Relaxed surfaces of Li6Gd2UN6 (P-31m)

Miller indices refer to the conventional cell with roughly a = 6.1 Å, c = 5.5 Å. A slab's termination, or an adsorbate's site, needn't be the most stable one. Unless it was free, the lattice is the bulk crystal's, which may come from another functional.

A (0001) slab (4 Gd, 12 Li, 12 N and 2 U atoms), relaxed in r2SCAN:
30
Lattice="6.0588 0 0 -3.0294 5.2471 0 0 0 25.1805" pbc="T T F"
Li 1.96 0 7.735
Li -0.98 1.698 7.735
Li 2.049 3.549 7.735
N 4.206 0 8.623
N 0.926 1.604 8.623
N -2.103 3.643 8.623
U 0 0 9.857
Gd 3.029 1.749 9.869
Gd 0 3.498 9.869
N 1.86 0 11.096
N -0.93 1.61 11.096
N 2.1 3.637 11.096
Li 4.094 0 12.016
Li 0.982 1.701 12.016
Li -2.047 3.546 12.016
Li 1.966 0 13.164
Li -0.983 1.703 13.164
Li 2.046 3.545 13.164
N 4.199 0 14.085
N 0.93 1.611 14.085
N -2.099 3.636 14.085
U 0 0 15.323
Gd 3.029 1.749 15.312
Gd 0 3.498 15.312
N 1.852 0 16.558
N -0.926 1.604 16.558
N 2.103 3.643 16.558
Li 4.099 0 17.445
Li 0.98 1.697 17.445
Li -2.05 3.55 17.445

A (11-21) slab (16 Gd, 48 Li, 48 N and 8 U atoms), relaxed in r2SCAN:
120
Lattice="10.4942 0 0 0 12.4768 0 0 0 24.8494" pbc="T T F"
Li 1.448 1.488 7.695
Li 9.046 1.488 7.695
Li 3.799 7.726 7.695
Li 6.695 7.726 7.695
Li 5.247 1.278 7.91
Li 0 7.516 7.91
N 0 0.167 8.263
N 1.521 6.195 8.341
N 8.973 6.195 8.341
N 5.247 6.405 8.263
N 3.726 12.433 8.341
N 6.768 12.433 8.341
U 0 4.738 8.481
Gd 3.516 4.857 8.504
Gd 6.978 4.857 8.504
U 5.247 10.976 8.481
Gd 1.731 11.096 8.504
Gd 8.763 11.096 8.504
N 1.546 3.241 8.705
N 8.948 3.241 8.705
N 3.701 9.48 8.705
N 6.793 9.48 8.705
N 5.247 3.109 8.946
N 0 9.348 8.946
Li 3.459 1.876 9.201
Li 7.036 1.876 9.201
Li 1.788 8.114 9.201
Li 8.706 8.114 9.201
Li 0 1.903 9.337
Li 5.247 8.142 9.337
Li 5.247 6.12 10.413
Li 1.661 6.156 10.396
Li 8.833 6.156 10.396
Li 0 12.359 10.413
Li 3.586 12.394 10.396
Li 6.908 12.394 10.396
N 0 4.922 10.738
N 5.247 11.161 10.738
N 3.613 4.845 10.831
N 6.881 4.845 10.831
N 1.634 11.084 10.831
N 8.86 11.084 10.831
Gd 1.752 3.32 11.128
U 5.247 3.268 11.081
Gd 8.742 3.32 11.128
U 0 9.507 11.081
Gd 3.495 9.558 11.128
Gd 6.999 9.558 11.128
N 3.621 1.753 11.316
N 6.873 1.753 11.316
N 1.626 7.992 11.316
N 8.868 7.992 11.316
N 0 1.646 11.587
N 5.247 7.885 11.587
Li 1.707 0.424 11.833
Li 5.247 0.446 11.826
Li 8.787 0.424 11.833
Li 0 6.685 11.826
Li 3.54 6.662 11.833
Li 6.954 6.662 11.833
Li 0 4.675 13.023
Li 3.54 4.698 13.017
Li 6.954 4.698 13.017
Li 1.707 10.936 13.017
Li 5.247 10.913 13.023
Li 8.787 10.936 13.017
N 5.247 3.475 13.263
N 0 9.713 13.263
N 1.626 3.368 13.533
N 8.868 3.368 13.533
N 3.621 9.606 13.533
N 6.873 9.606 13.533
Gd 3.495 1.801 13.721
Gd 6.999 1.801 13.721
Gd 1.752 8.04 13.721
Gd 8.742 8.04 13.721
U 0 1.853 13.769
U 5.247 8.091 13.769
N 1.634 0.276 14.019
N 8.86 0.276 14.019
N 3.613 6.514 14.019
N 6.881 6.514 14.019
N 5.247 0.199 14.112
N 0 6.438 14.112
Li 5.247 5.24 14.436
Li 0 11.478 14.436
Li 1.661 5.204 14.454
Li 8.833 5.204 14.454
Li 3.586 11.442 14.454
Li 6.908 11.442 14.454
Li 5.247 3.218 15.512
Li 0 9.457 15.512
Li 1.788 3.245 15.648
Li 8.706 3.245 15.648
Li 3.459 9.484 15.648
Li 7.036 9.484 15.648
N 0 2.012 15.903
N 5.247 8.251 15.903
N 3.701 1.88 16.144
N 6.793 1.88 16.144
N 1.546 8.118 16.144
N 8.948 8.118 16.144
Gd 1.731 0.264 16.346
Gd 8.763 0.264 16.346
Gd 3.516 6.502 16.346
Gd 6.978 6.502 16.346
U 5.247 0.383 16.368
U 0 6.622 16.368
N 1.521 5.165 16.508
N 8.974 5.165 16.508
N 3.726 11.403 16.508
N 6.768 11.403 16.508
N 5.247 4.955 16.587
N 0 11.193 16.587
Li 0 3.843 16.939
Li 5.247 10.082 16.939
Li 3.799 3.633 17.154
Li 6.695 3.633 17.154
Li 1.448 9.872 17.154
Li 9.046 9.872 17.154
